Relaxed point defects in PtSeO3 (C2/m)

Each is one defect in a periodic cell, named by the atoms that it adds and removes. Nearby atoms may have rearranged, and its site needn't be the most stable one. Unless it was free, the lattice is the bulk crystal's, which may come from another functional.

Pt in place of one O atom (O29Pt11Se10, charge -2), loosely relaxed in r2SCAN+rVV10:
50
Lattice="-6.6192 -3.4886 -6.1621 3.2314 -6.9773 6.1647 -6.932 -3.4886 6.1725" pbc="T T T"
O -8.094 -4.528 -4.176
Se -6.711 -6.833 -2.297
Se -3.223 -3.485 -2.266
O -5.857 -5.432 -1.809
O -9.381 -4.9 -1.789
O -7.851 -6.902 -0.851
O -4.409 -3.383 -0.888
Pt -8.336 -8.667 -0.014
Pt -4.994 -8.577 -0.026
Pt -8.467 -5.205 -0.016
Pt -5.031 -5.104 -0.012
Pt -1.666 -5.227 0.059
Pt -1.733 -1.651 0.093
O -5.568 -6.846 0.802
O -2.216 -3.446 0.929
Pt -11.927 -7.606 1.606
O -4.317 -8.866 1.831
O -7.591 -8.263 1.811
O -7.618 -5.539 1.785
O -0.852 -5.579 1.872
O -4.28 -4.814 1.85
Se -6.696 -6.896 2.242
Se -3.375 -3.461 2.336
Se -3.725 -10.313 2.581
Se -3.171 -6.944 3.78
Se -7.131 -10.543 3.951
Se -6.777 -3.487 4.048
O -6.137 -9.185 4.182
O -1.997 -8.068 4.307
O -6.308 -5.11 4.254
O 0.922 -4.658 4.267
O -9.388 -8.411 4.397
O -9.103 -5.707 4.38
O -2.591 -5.444 4.361
O -8.939 -13.001 4.706
O -4.472 -7.184 4.921
O 2.105 -6.888 5.35
O -8.116 -10.499 5.448
Pt -5.11 -8.825 5.896
Pt -6.138 -5.912 6.11
Pt -1.564 -8.554 6.188
Pt -8.326 -12.418 6.535
O -5.754 -10.412 6.939
O -2.151 -6.886 7.024
O -4.198 -8.407 7.621
Se -3.948 -6.712 7.977
O -1.093 -9.103 8.08
O -5.82 -6.349 8.061
O -7.536 -11.789 8.256
Se -6.711 -10.325 8.458

Pt in place of one O atom (O29Pt11Se10, charge -4), loosely relaxed in r2SCAN+rVV10:
50
Lattice="-6.6192 -3.4886 -6.1621 3.2314 -6.9773 6.1647 -6.932 -3.4886 6.1725" pbc="T T T"
O -8.159 -4.796 -4.118
Se -6.713 -7.149 -2.215
Se -3.001 -2.907 -2.031
O -5.877 -5.725 -1.872
O -9.383 -4.88 -1.751
O -7.958 -7.019 -0.86
O -4.925 -3.531 -0.907
Pt -8.436 -5.21 -0.02
Pt -5.159 -5.234 -0.024
Pt -8.475 -8.741 0.057
Pt -1.352 -1.824 0.12
Pt -4.937 -8.771 0.19
O -12.034 -6.832 0.782
O -2.19 -3.561 0.836
O -5.593 -7.025 0.927
O -1.141 -5.861 1.69
O -7.526 -5.513 1.746
O -11.089 -8.963 1.785
O -4.292 -4.872 1.767
O -7.786 -8.243 1.882
Pt -10.797 -5.659 1.934
O -4.485 -9.108 2.098
Se -3.38 -3.514 2.214
Se -6.779 -6.931 2.307
Se -3.791 -10.603 2.755
Se -6.885 -10.453 3.798
Se -3.544 -6.991 3.876
O -9.483 -8.105 4.23
O -5.688 -4.545 4.203
O -6.097 -9.051 4.345
O -8.189 -5.802 4.298
O -2.787 -8.414 4.367
O -2.51 -5.724 4.364
O 0.882 -4.92 4.488
O -8.315 -10.407 4.923
O -4.789 -6.89 5.203
O 2.38 -7.006 5.529
Pt -8.686 -12.188 5.877
Pt -8.745 -8.761 5.998
Pt -5.311 -8.626 6.13
Pt -5.084 -5.049 6.071
Pt -2.048 -8.834 6.209
O -5.686 -10.404 6.975
O -2.413 -6.985 7.121
O -1.128 -9.166 7.967
O -4.672 -8.152 7.977
Se -6.877 -10.49 8.414
Se -3.665 -6.86 8.454
Se -3.789 -10.486 10.032
O -3.109 -8.952 10.172

Pt in place of one O atom (O29Pt11Se10, charge -3, atomic moments summing to 0.8 μB), loosely relaxed in r2SCAN+rVV10:
50
Lattice="-6.6192 -3.4886 -6.1621 3.2314 -6.9773 6.1647 -6.932 -3.4886 6.1725" pbc="T T T"
O -7.959 -4.797 -4.117
Se -6.727 -7.14 -2.202
Se -3.04 -2.938 -2.033
O -5.888 -5.72 -1.853
O -9.345 -4.879 -1.781
O -7.967 -7.022 -0.852
O -4.955 -3.53 -0.888
Pt -8.45 -5.22 -0.02
Pt -5.158 -5.235 -0.008
Pt -8.496 -8.741 0.06
Pt -1.379 -1.785 0.089
Pt -4.952 -8.772 0.171
O -12.091 -6.85 0.804
O -2.191 -3.535 0.813
O -5.588 -7.036 0.927
O -1.118 -5.838 1.687
O -7.547 -5.538 1.749
O -11.133 -8.984 1.792
O -4.283 -4.87 1.771
O -7.772 -8.273 1.874
O -4.338 -9.092 2.046
Pt -10.832 -5.66 1.951
Se -3.365 -3.513 2.203
Se -6.787 -6.95 2.295
Se -3.672 -10.556 2.714
Se -6.901 -10.465 3.804
Se -3.568 -6.973 3.894
O -9.475 -8.115 4.225
O -5.723 -4.559 4.211
O -6.038 -9.094 4.314
O -8.275 -5.758 4.306
O -2.791 -8.388 4.384
O -2.553 -5.693 4.372
O 0.861 -4.922 4.499
O -8.28 -10.416 4.971
O -4.815 -6.895 5.218
O 2.366 -6.987 5.501
Pt -8.703 -12.202 5.892
Pt -8.728 -8.746 6.002
Pt -5.314 -8.644 6.129
Pt -5.134 -5.066 6.087
Pt -2.05 -8.825 6.223
O -5.691 -10.419 6.975
O -2.43 -6.981 7.123
O -1.098 -9.151 7.967
O -4.676 -8.176 7.975
Se -6.88 -10.489 8.409
Se -3.684 -6.874 8.45
Se -3.786 -10.471 10.01
O -3.093 -8.947 10.179

Pt in place of one Se atom (O30Pt11Se9, charge -2), loosely relaxed in r2SCAN+rVV10:
50
Lattice="-6.6192 -3.4886 -6.1621 3.2314 -6.9773 6.1647 -6.932 -3.4886 6.1725" pbc="T T T"
O -7.696 -4.763 -4.328
Se -6.8 -6.806 -2.406
Se -3.361 -3.607 -2.266
O -5.991 -5.431 -1.845
O -9.213 -4.817 -1.847
O -8.057 -6.931 -1.007
O -4.466 -3.527 -0.809
Pt -5.443 -8.726 -0.069
Pt -1.688 -5.304 0.043
Pt -8.485 -5.212 -0.012
Pt -5.184 -5.211 -0.022
Pt -1.723 -1.795 0.072
O -5.891 -6.944 0.727
O -2.222 -3.561 0.965
O -11.876 -7.043 1.118
Pt -3.55 -10.011 1.649
O -5.346 -9.23 1.824
O -7.998 -8.173 1.797
O -0.83 -5.607 1.841
O -7.711 -5.534 1.839
O -4.366 -4.936 1.811
O -10.909 -9.21 1.925
Se -6.877 -6.97 2.235
Se -3.45 -3.582 2.294
Se -6.826 -10.396 3.873
Se -3.477 -7.098 3.882
O 0.823 -4.632 4.121
O -2.546 -5.709 4.214
O -2.496 -8.398 4.332
O -9.299 -5.811 4.326
O -5.98 -9.037 4.419
O -9.463 -8.502 4.407
O -5.937 -4.826 4.487
O -9.368 -12.612 4.556
O 1.843 -7.031 5.218
O -4.612 -7.007 5.293
O -8.025 -10.492 5.357
Pt -1.865 -5.204 6.057
Pt -5.13 -8.726 6.196
Pt -1.746 -8.746 6.157
Pt -8.433 -12.284 6.324
Pt -5.011 -5.208 6.252
O -2.254 -6.981 6.974
O -5.669 -10.441 7.068
O -1.127 -9.187 8.031
O -4.253 -8.427 7.987
O -7.641 -11.813 8.135
Se -3.343 -7.067 8.435
Se -6.796 -10.401 8.498
Se -3.657 -10.466 10.222

Pt in place of one Se atom (O30Pt11Se9, charge -1, atomic moments summing to 0.9 μB), loosely relaxed in r2SCAN+rVV10:
50
Lattice="-6.6192 -3.4886 -6.1621 3.2314 -6.9773 6.1647 -6.932 -3.4886 6.1725" pbc="T T T"
Se -6.777 -6.825 -2.384
Se -3.388 -3.617 -2.248
O -5.958 -5.451 -1.837
O -2.414 -2.302 -1.832
O -8.047 -6.919 -1.012
O -4.475 -3.533 -0.792
Pt -5.432 -8.737 -0.058
Pt -8.485 -5.185 -0.049
Pt -5.174 -5.223 -0.006
Pt -1.732 -1.816 0.046
Pt -1.702 -5.297 0.065
O -5.865 -6.951 0.768
O -2.229 -3.563 0.968
O -11.833 -7.055 1.127
Pt -3.532 -10.104 1.659
O -0.896 -1.386 1.729
O -5.238 -9.237 1.817
O -7.99 -8.168 1.791
O -7.738 -5.506 1.806
O -4.382 -4.917 1.83
O -10.907 -9.215 1.906
O -0.852 -5.618 1.86
Se -6.914 -6.931 2.233
Se -3.463 -3.565 2.3
Se -6.915 -10.373 3.933
Se -3.468 -7.079 3.884
O -2.528 -5.701 4.216
O 0.826 -4.66 4.155
O -5.984 -11.744 4.282
O -2.513 -8.401 4.326
O -6.07 -8.998 4.429
O -9.457 -8.489 4.419
O -5.945 -4.823 4.485
O -9.392 -12.605 4.588
O 1.849 -7.039 5.227
O -4.614 -6.99 5.286
O -8.054 -10.499 5.392
Pt -1.857 -5.195 6.054
Pt -5.149 -8.71 6.177
Pt -1.755 -8.741 6.151
Pt -4.993 -5.204 6.235
Pt -8.442 -12.295 6.347
O -5.713 -10.425 7.026
O -2.252 -6.973 6.962
O -1.116 -9.161 8.023
O -4.249 -8.436 7.961
O -7.632 -11.829 8.138
Se -3.344 -7.074 8.415
Se -6.794 -10.405 8.484
Se -3.655 -10.46 10.222
